Relaxed structures from a DFT study of one added water molecule (whole or as two hydroxyls) in amorphous InGaZnO4 of low density (5.53 g/cm³)

They can include metastable forms and reference structures, such as a clean host or a free molecule. Learned potentials proposed many of the starting structures, and made any amorphous part.

A periodic cell (Ga24H2In24O97Zn24), relaxed in r2SCAN:
171
Lattice="13.1425 0 0 0 13.1425 0 0 0 13.1425" pbc="T T T"
O 3.676 0.089 0.054
Zn 7.67 2.049 0.214
Zn 5.487 4.361 0.164
O 11.216 1.241 0.343
Zn 10.338 6.509 0.251
O 12.06 7.408 0.278
O 3.657 5.055 0.64
O 5.302 10.781 0.564
O 11.248 4.604 0.71
In 11.858 9.452 0.889
Ga 6.624 12.089 0.879
Ga 2.408 8.271 1
Ga 8.46 9.672 1.033
O 2.566 10.096 1.101
O 4.219 7.837 1.204
O 7.088 8.389 1.222
O 0.727 12.967 1.204
Zn 2.427 3.595 1.34
In 12.99 5.693 1.425
O 6.265 5.448 1.534
Ga 12.221 0.485 1.643
Ga 5.422 9.223 1.559
O 8.123 11.346 1.561
O 10.022 8.969 1.67
Zn 3.967 0.568 1.888
In 9.471 4.095 1.863
O 9.155 6.185 1.861
Ga 4.545 6.128 2.015
H 10.335 12.03 1.974
O 8.194 2.354 2.119
O 11.299 11.988 2.106
Ga 7.371 6.782 2.193
O 1.401 7.284 2.223
O 5.906 0.027 2.281
O 3.607 2.38 2.344
In 1.519 11.357 2.297
O 13.085 9.74 2.542
O 1.009 4.306 2.576
O 12.181 1.701 3.024
O 12 6.816 3.081
O 5.682 9.872 3.249
O 3.306 12.373 3.269
O 3.648 5.123 3.404
In 10.044 7.79 3.357
Ga 0.242 8.087 3.436
In 6.945 1.555 3.525
O 5.407 7.011 3.47
O 10.325 3.965 3.739
Ga 3.957 3.315 3.841
O 7.99 7.507 3.805
In 5.308 11.768 3.89
O 0.598 12.074 3.989
Ga 1.665 5.162 4.142
In 10.411 1.904 4.155
In 11.851 11.284 4.192
In 0.127 2.801 4.381
O 10.728 9.586 4.398
O 5.616 2.979 4.507
Zn 6.274 8.554 4.543
Zn 11.417 5.396 4.557
Ga 4.138 6.571 4.795
O 6.138 0.255 4.933
O 2.344 3.45 4.866
O 10.82 13.01 4.864
O 8.568 1.533 5.019
O 0.016 4.769 5.037
O 2.281 6.646 4.989
In 2.247 12.912 5.031
O 0.219 8.41 5.232
O 10.34 6.855 5.327
Zn 8.376 6.61 5.567
O 4.49 8.219 5.665
O 0.915 1.278 5.78
O 11.619 2.377 5.847
O 5.212 10.975 5.825
Zn 9.127 12.83 5.835
O 3.6 1.305 5.907
O 7.94 11.42 5.904
In 11.438 8.588 6.048
Zn 6.044 4.232 6.106
Ga 5.414 1.361 6.2
O 4.843 5.63 6.219
O 7.965 4.858 6.287
O 7.261 8.085 6.298
Zn 8.371 2.84 6.412
O 2.451 11.48 6.399
Ga 2.275 2.44 6.46
Zn 1.482 7.521 6.511
In 12.092 0.392 6.64
In 3.697 9.863 6.643
O 12.315 11.379 6.607
Zn 8.083 9.726 6.924
Ga 6.436 11.784 6.922
O 6.491 2.586 7.054
In 5.581 7.301 7.336
O 9.912 9.408 7.401
Zn 0.903 10.858 7.392
O 5.535 0.102 7.628
Zn 11.559 3.199 7.597
O 1.945 9.141 7.628
O 10.073 13.029 7.626
O 9.517 3.135 7.978
O 2.174 3.238 8.021
O 12.005 8.035 7.958
Zn 10.806 11.195 8.003
O 1.429 6.639 8.253
O 7.015 10.708 8.306
In 8.267 4.98 8.394
O 4.707 8.948 8.356
O 12.269 1.445 8.476
O 12.423 4.576 8.496
Zn 1.23 4.798 8.671
O 6.536 6.095 8.689
Ga 10.312 8.122 8.708
O 9.876 6.295 8.774
O 1.242 11.801 9.047
In 9.573 1.312 9.108
Ga 0.229 7.727 9.113
Ga 5.868 1.015 9.183
O 5.023 2.672 9.525
In 2.915 8.787 9.637
O 11.518 10.628 9.648
O 7.596 0.879 9.716
Zn 3.08 2.734 9.688
Ga 11.354 5.454 9.653
In 5.895 10.022 9.888
Ga 0.085 1.31 10.021
In 2.974 12.34 9.998
O 1.98 1.218 10.32
O 7.695 4.116 10.269
Zn 5.668 6.686 10.332
O 3.781 7.074 10.304
O 9.676 8.745 10.255
O 0.915 8.975 10.272
O 4.806 0.094 10.405
O 12.398 6.773 10.379
O 2.26 4.352 10.557
O 3.936 10.442 10.551
Ga 5.971 3.645 10.725
O 6.685 8.257 10.741
In 0.17 11.001 10.718
O 10.156 1.648 10.992
O 12.809 2.858 11.037
O 10.493 4.587 10.984
Ga 10.33 10.34 11.113
Zn 7.893 12.742 11.144
O 9.659 12.035 11.242
O 12.847 13.136 11.283
Ga 8.348 8.113 11.394
O 6.876 11.111 11.376
O 5.253 5.159 11.485
Ga 8.777 4.769 11.583
Ga 1.057 3.705 11.822
H 7.556 10.52 11.758
O 1.954 11.688 11.799
Zn 10.969 0.09 11.884
In 3.091 5.917 11.862
Zn 0.239 7.185 11.968
Zn 5.13 0.861 12.178
O 8.792 6.512 12.167
O 11.87 10.361 12.248
In 11.079 3.012 12.299
O 5.935 2.708 12.393
O 8.879 9.576 12.393
In 1.595 0.498 12.545
O 2.034 7.683 12.474
O 0.838 5.288 12.723
Zn 3.592 11.085 12.742
O 6.993 0.313 12.816
O 1.726 2.522 13.046
O 8.855 3.564 12.982

A periodic cell (Ga24H2In24O97Zn24), relaxed in HSE06:
171
Lattice="13.1425 0 0 0 13.1425 0 0 0 13.1425" pbc="T T T"
O 3.661 0.098 0.083
Zn 5.474 4.384 0.14
Zn 7.645 2.054 0.219
Zn 10.327 6.467 0.248
O 11.235 1.26 0.342
O 12.043 7.379 0.279
O 3.652 5.076 0.616
O 5.304 10.787 0.571
O 11.239 4.584 0.713
In 11.85 9.402 0.876
Ga 6.618 12.096 0.913
Ga 2.393 8.27 1.006
Ga 8.458 9.676 1.032
O 2.542 10.097 1.134
O 4.205 7.859 1.22
O 7.083 8.401 1.233
O 0.72 12.971 1.22
Zn 2.426 3.602 1.325
In 12.978 5.677 1.425
O 6.253 5.47 1.511
Ga 5.42 9.232 1.571
O 8.12 11.344 1.565
Ga 12.218 0.507 1.655
O 10.018 8.984 1.683
Zn 3.954 0.576 1.92
In 9.462 4.077 1.855
O 9.141 6.159 1.851
Ga 4.543 6.144 1.999
H 10.329 12.055 1.987
O 8.152 2.38 2.113
Ga 7.374 6.782 2.175
O 1.38 7.289 2.225
O 11.284 12.04 2.152
O 5.899 0.032 2.304
O 3.607 2.397 2.333
In 1.485 11.353 2.309
O 13.066 9.728 2.513
O 1.015 4.321 2.561
O 12.192 1.705 3.05
O 11.978 6.819 3.063
O 5.687 9.903 3.249
O 3.293 12.375 3.291
O 3.647 5.139 3.382
In 10.041 7.805 3.356
Ga 0.217 8.09 3.424
In 6.945 1.572 3.536
O 5.407 7.018 3.456
O 10.318 3.947 3.724
Ga 3.967 3.338 3.816
O 8.001 7.499 3.785
In 5.297 11.785 3.906
O 0.596 12.029 4.016
Ga 1.67 5.162 4.126
In 10.436 1.91 4.189
In 11.83 11.303 4.209
In 0.141 2.797 4.396
O 10.752 9.586 4.41
O 5.628 3.013 4.459
Zn 11.413 5.388 4.525
Zn 6.276 8.557 4.519
Ga 4.138 6.586 4.779
O 6.141 0.273 4.931
O 2.359 3.453 4.852
O 10.829 13.021 4.897
O 8.582 1.548 5.011
O 0.018 4.762 5.004
O 2.288 6.635 4.984
In 2.24 12.898 5.046
O 0.199 8.382 5.221
O 10.343 6.856 5.308
Zn 8.381 6.611 5.55
O 4.496 8.234 5.639
O 0.937 1.284 5.765
O 5.205 11 5.832
O 3.611 1.296 5.918
O 11.643 2.377 5.862
O 7.948 11.438 5.929
Zn 9.13 12.854 5.86
In 11.435 8.562 6.048
Zn 6.049 4.239 6.062
Ga 5.417 1.342 6.222
O 4.861 5.65 6.191
O 7.971 4.868 6.295
O 7.271 8.093 6.273
Ga 2.297 2.444 6.445
Zn 8.36 2.85 6.412
O 2.474 11.482 6.41
Zn 1.483 7.518 6.498
In 3.713 9.858 6.635
O 12.332 11.412 6.634
In 12.1 0.399 6.66
Zn 8.099 9.727 6.919
Ga 6.44 11.77 6.936
O 6.48 2.599 7.021
In 5.601 7.302 7.298
O 9.924 9.404 7.4
Zn 0.929 10.871 7.408
O 5.573 0.102 7.647
Zn 11.555 3.173 7.635
O 1.967 9.137 7.603
O 10.077 13.051 7.654
O 9.503 3.126 7.987
O 2.197 3.254 7.999
O 12.004 8.05 7.964
Zn 10.829 11.2 8.011
O 1.417 6.641 8.244
O 4.717 8.91 8.326
O 7.002 10.676 8.3
In 8.264 4.997 8.39
O 12.329 1.443 8.467
O 12.415 4.577 8.501
Zn 1.225 4.796 8.649
O 6.539 6.106 8.663
Ga 10.316 8.129 8.715
O 9.875 6.3 8.774
In 9.527 1.319 9.116
Ga 0.229 7.726 9.113
O 1.244 11.8 9.072
Ga 5.859 0.99 9.22
O 5.03 2.654 9.53
In 2.919 8.786 9.597
Zn 3.076 2.738 9.675
Ga 11.352 5.46 9.652
O 11.511 10.661 9.676
O 7.587 0.858 9.75
In 5.891 9.99 9.873
Ga 0.098 1.296 10.032
In 2.97 12.328 10.018
O 0.932 8.983 10.242
O 1.987 1.215 10.325
O 7.692 4.128 10.257
Zn 5.656 6.684 10.302
O 3.773 7.1 10.321
O 9.684 8.75 10.261
O 4.782 0.097 10.426
O 12.395 6.778 10.373
O 3.932 10.444 10.449
O 2.26 4.356 10.565
Ga 5.973 3.641 10.717
O 6.694 8.242 10.724
In 0.178 10.988 10.725
O 10.198 1.639 10.96
O 12.817 2.841 11.048
O 10.499 4.582 10.98
Ga 10.335 10.339 11.135
Zn 7.894 12.712 11.181
O 6.876 11.077 11.348
O 9.659 12.021 11.329
O 12.868 13.124 11.296
Ga 8.352 8.104 11.386
O 5.244 5.152 11.454
Ga 8.783 4.754 11.574
Ga 1.064 3.693 11.82
In 3.087 5.925 11.849
H 7.54 10.489 11.75
O 1.969 11.684 11.813
Zn 10.987 0.093 11.887
Zn 0.225 7.14 11.979
O 8.795 6.498 12.144
Zn 5.117 0.862 12.197
In 11.083 3.007 12.286
O 11.886 10.324 12.253
O 5.933 2.716 12.388
O 8.873 9.555 12.398
O 2.012 7.659 12.493
In 1.587 0.491 12.556
O 0.811 5.263 12.728
O 6.971 0.303 12.833
Zn 3.571 11.128 12.826
O 1.733 2.51 13.037
O 8.864 3.55 12.967

A periodic cell (Ga24H2In24O97Zn24), relaxed in r2SCAN:
171
Lattice="13.1425 0 0 0 13.1425 0 0 0 13.1425" pbc="T T T"
O 3.705 0.085 0.029
Zn 5.394 4.385 0.089
Zn 7.446 2.183 0.257
Zn 10.111 7.085 0.276
O 11.986 7.472 0.339
O 5.417 10.772 0.309
O 11.155 1.05 0.391
O 3.578 5.077 0.574
O 11.283 4.309 0.74
Ga 6.628 12.126 0.85
Ga 2.353 8.279 1.006
Ga 8.436 9.676 0.986
In 11.806 9.772 1.021
O 4.189 7.852 1.112
O 2.679 10.103 1.132
O 7.06 8.411 1.177
O 0.882 12.974 1.205
Zn 2.371 3.602 1.291
In 12.84 5.627 1.341
H 9.869 0.738 1.432
O 6.203 5.522 1.389
Ga 5.385 9.253 1.424
Ga 12.288 0.269 1.637
O 9.994 8.897 1.61
O 8.093 11.335 1.554
In 9.423 4.149 1.791
O 9.099 6.226 1.79
Zn 3.942 0.591 1.872
Ga 4.497 6.153 1.925
O 11.586 11.727 2.028
O 7.718 2.817 2.06
O 5.906 0.039 2.227
Ga 7.289 6.801 2.176
O 1.461 7.18 2.231
H 9.162 12.697 2.183
O 9.33 0.528 2.254
O 3.62 2.417 2.258
In 1.557 11.321 2.331
O 0.956 4.285 2.521
O 0.115 9.616 2.506
O 12.261 1.536 2.992
O 11.977 6.729 3.057
O 5.619 9.904 3.125
O 3.648 5.128 3.339
In 10.043 7.752 3.333
O 3.332 12.407 3.279
O 5.418 7.001 3.387
Ga 0.255 7.979 3.392
In 6.979 1.578 3.481
O 10.291 3.857 3.659
Ga 3.948 3.321 3.779
O 7.973 7.531 3.768
In 5.321 11.785 3.852
In 10.418 1.754 3.996
Ga 1.615 5.143 4.075
In 11.867 11.271 4.109
O 0.693 11.935 4.088
In 0.109 2.751 4.306
O 10.786 9.532 4.323
Zn 6.231 8.587 4.446
O 5.557 2.932 4.533
Zn 11.368 5.301 4.492
Ga 4.128 6.535 4.717
O 2.326 3.425 4.786
O 6.159 0.26 4.888
O 10.836 12.941 4.862
O 8.582 1.545 4.972
O 13.125 4.709 5.002
O 2.282 6.555 5.007
In 2.279 12.906 5.069
O 0.204 8.287 5.199
O 10.324 6.802 5.29
Zn 8.357 6.635 5.528
O 4.478 8.204 5.549
O 0.91 1.27 5.777
O 11.588 2.33 5.776
O 5.269 10.916 5.768
Zn 9.125 12.858 5.813
O 3.602 1.311 5.917
O 7.946 11.434 5.897
In 11.444 8.541 6
Ga 5.428 1.406 6.136
Zn 6.055 4.212 6.058
O 4.862 5.619 6.152
O 7.244 8.124 6.237
Zn 8.419 2.876 6.335
O 7.948 4.894 6.274
Ga 2.267 2.462 6.407
Zn 1.46 7.469 6.49
In 3.688 9.841 6.534
O 2.563 11.564 6.533
In 12.085 0.373 6.606
O 12.33 11.362 6.621
Zn 8.085 9.742 6.862
Ga 6.432 11.81 6.875
O 6.539 2.593 7.024
In 5.595 7.271 7.234
O 9.905 9.393 7.313
Zn 0.924 10.875 7.359
Zn 11.595 3.255 7.455
O 1.94 9.138 7.52
O 5.554 0.124 7.569
O 10.068 13.013 7.586
O 9.547 3.185 7.918
O 2.166 3.268 7.967
O 11.953 8.037 7.95
Zn 10.809 11.161 7.956
O 4.668 8.871 8.239
O 1.407 6.662 8.274
O 7.025 10.755 8.315
In 8.233 4.982 8.379
O 12.167 1.44 8.489
O 12.41 4.579 8.474
Ga 10.237 8.105 8.646
Zn 1.216 4.804 8.657
O 6.569 6.221 8.708
O 9.848 6.279 8.775
In 9.683 1.375 9.004
O 1.177 11.813 9.034
Ga 5.905 0.998 9.142
Ga 0.141 7.681 9.122
O 4.999 2.633 9.489
In 2.835 8.756 9.511
O 7.653 0.923 9.624
Zn 3.05 2.745 9.639
Ga 11.314 5.41 9.653
In 5.794 9.956 9.69
O 11.406 10.734 9.687
In 2.959 12.335 9.912
Ga 0.063 1.263 9.991
O 9.472 8.841 10.087
O 0.861 8.983 10.192
O 4.846 0.02 10.342
O 1.963 1.204 10.257
O 7.66 4.143 10.251
Zn 5.587 6.726 10.312
O 3.707 7.114 10.313
O 12.304 6.769 10.4
O 3.918 10.433 10.373
O 2.178 4.344 10.51
Ga 5.927 3.669 10.658
In 0.138 10.973 10.696
O 6.53 8.385 10.813
O 10.451 4.417 10.889
O 10.006 1.423 11.029
O 12.735 2.764 11.052
Ga 10.263 10.29 11.134
Zn 8.277 0.139 11.269
Ga 8.246 8.14 11.294
O 12.851 13.101 11.284
O 5.173 5.165 11.402
Ga 8.795 4.774 11.563
O 9.527 11.911 11.567
O 1.991 11.679 11.741
Ga 0.969 3.695 11.782
In 2.949 5.953 11.84
Zn 11.022 13.037 11.921
O 8.772 6.545 12.045
Zn 0.099 7.275 12.017
Zn 5.101 0.856 12.089
O 11.868 10.289 12.207
O 5.834 2.713 12.318
In 10.997 2.869 12.312
O 8.988 9.392 12.408
In 1.629 0.495 12.508
O 1.917 7.736 12.475
O 6.989 0.325 12.746
O 0.769 5.295 12.659
Zn 3.572 11.135 12.766
O 8.84 3.507 12.91
O 1.735 2.527 12.965

A periodic cell (Ga24H2In24O97Zn24), relaxed in HSE06:
171
Lattice="13.1425 0 0 0 13.1425 0 0 0 13.1425" pbc="T T T"
O 3.698 0.106 0.054
Zn 5.381 4.413 0.059
Zn 7.441 2.193 0.267
Zn 10.098 7.077 0.279
O 5.405 10.784 0.338
O 11.171 1.054 0.389
O 11.971 7.446 0.351
O 3.573 5.103 0.551
O 11.275 4.287 0.747
Ga 6.621 12.132 0.875
Ga 2.341 8.284 1.014
Ga 8.435 9.683 0.984
In 11.796 9.783 1.027
O 4.178 7.878 1.132
O 7.059 8.424 1.188
O 2.642 10.111 1.165
O 0.883 12.976 1.208
Zn 2.368 3.615 1.275
In 12.821 5.61 1.339
H 9.895 0.733 1.434
O 6.197 5.538 1.371
Ga 5.388 9.261 1.443
O 8.096 11.342 1.544
Ga 12.295 0.282 1.643
O 9.993 8.911 1.618
In 9.422 4.143 1.791
O 9.09 6.213 1.786
Zn 3.934 0.604 1.902
Ga 4.497 6.168 1.909
O 11.606 11.735 2.035
O 7.73 2.807 2.072
O 5.901 0.043 2.248
O 9.357 0.523 2.249
O 3.621 2.438 2.245
Ga 7.288 6.804 2.168
O 1.458 7.2 2.246
H 9.158 12.703 2.168
In 1.523 11.326 2.349
O 0.959 4.308 2.502
O 0.093 9.614 2.5
O 12.263 1.536 3.01
O 11.961 6.728 3.046
O 5.634 9.933 3.131
O 3.652 5.143 3.319
In 10.044 7.765 3.331
O 3.318 12.413 3.3
O 5.427 7.004 3.372
Ga 0.234 7.98 3.384
In 6.974 1.591 3.495
O 10.289 3.839 3.649
Ga 3.951 3.342 3.757
O 7.985 7.524 3.754
In 5.304 11.798 3.869
In 10.422 1.749 4.008
Ga 1.612 5.137 4.062
In 11.85 11.283 4.108
O 0.678 11.928 4.101
In 0.105 2.739 4.329
O 10.801 9.532 4.335
Zn 6.236 8.587 4.429
O 5.553 2.941 4.508
Zn 11.366 5.295 4.469
Ga 4.125 6.543 4.697
O 2.335 3.424 4.769
O 6.155 0.27 4.887
O 10.836 12.94 4.875
O 8.587 1.55 4.969
O 13.123 4.693 4.975
O 2.286 6.535 5.005
In 2.265 12.903 5.079
O 0.182 8.259 5.192
O 10.325 6.804 5.274
Zn 8.364 6.632 5.515
O 4.48 8.211 5.52
O 0.923 1.28 5.77
O 11.592 2.319 5.787
O 5.257 10.933 5.776
Zn 9.125 12.865 5.827
O 3.604 1.301 5.93
O 7.944 11.443 5.913
Zn 6.061 4.213 6.025
In 11.438 8.517 5.999
Ga 5.427 1.393 6.149
O 4.877 5.628 6.119
O 7.252 8.125 6.221
Zn 8.411 2.875 6.344
O 7.954 4.896 6.284
Ga 2.284 2.469 6.393
Zn 1.456 7.461 6.478
In 3.697 9.829 6.523
O 2.567 11.543 6.504
In 12.079 0.377 6.619
O 12.344 11.398 6.652
Zn 8.098 9.742 6.858
Ga 6.43 11.799 6.885
O 6.527 2.599 7.001
In 5.613 7.258 7.195
O 9.916 9.385 7.318
Zn 0.946 10.886 7.374
Zn 11.584 3.219 7.498
O 1.956 9.132 7.497
O 5.579 0.123 7.582
O 10.067 13.026 7.608
O 9.533 3.165 7.937
O 2.188 3.285 7.946
O 11.952 8.032 7.947
Zn 10.832 11.164 7.973
O 4.674 8.819 8.203
O 1.398 6.667 8.273
O 7.012 10.733 8.311
In 8.232 4.993 8.38
O 12.199 1.43 8.487
O 12.403 4.574 8.482
Zn 1.211 4.805 8.645
O 6.564 6.215 8.681
Ga 10.245 8.104 8.653
O 9.847 6.279 8.777
In 9.639 1.364 9.019
Ga 0.138 7.685 9.122
O 1.191 11.817 9.053
Ga 5.894 0.978 9.167
O 5.009 2.621 9.496
In 2.833 8.744 9.47
Zn 3.048 2.755 9.626
O 7.64 0.901 9.652
Ga 11.315 5.413 9.656
In 5.781 9.905 9.65
O 11.425 10.724 9.703
In 2.962 12.329 9.932
Ga 0.075 1.253 9.997
O 9.495 8.834 10.1
O 7.665 4.159 10.247
O 0.875 8.992 10.165
O 3.911 10.433 10.242
O 1.968 1.207 10.259
Zn 5.575 6.72 10.285
O 3.7 7.139 10.334
O 4.829 0.027 10.364
O 12.305 6.773 10.393
O 2.169 4.351 10.514
Ga 5.938 3.663 10.653
In 0.155 10.966 10.699
O 6.545 8.377 10.788
O 10.461 4.426 10.902
O 10.007 1.423 11.026
O 12.734 2.746 11.065
Ga 10.284 10.283 11.144
Zn 8.275 0.112 11.296
Ga 8.253 8.143 11.291
O 12.87 13.088 11.286
O 5.166 5.156 11.369
Ga 8.802 4.772 11.564
O 9.551 11.904 11.561
Ga 0.968 3.687 11.778
In 2.931 5.965 11.83
O 2.015 11.684 11.753
Zn 11.035 13.047 11.915
O 8.77 6.544 12.034
Zn 0.08 7.245 12.034
Zn 5.1 0.863 12.108
O 11.887 10.272 12.217
O 5.843 2.724 12.318
In 10.995 2.867 12.311
O 8.989 9.387 12.411
In 1.628 0.496 12.512
O 1.896 7.72 12.495
O 0.75 5.277 12.661
O 6.984 0.323 12.765
O 8.841 3.511 12.91
Zn 3.55 11.182 12.865
O 1.736 2.521 12.956
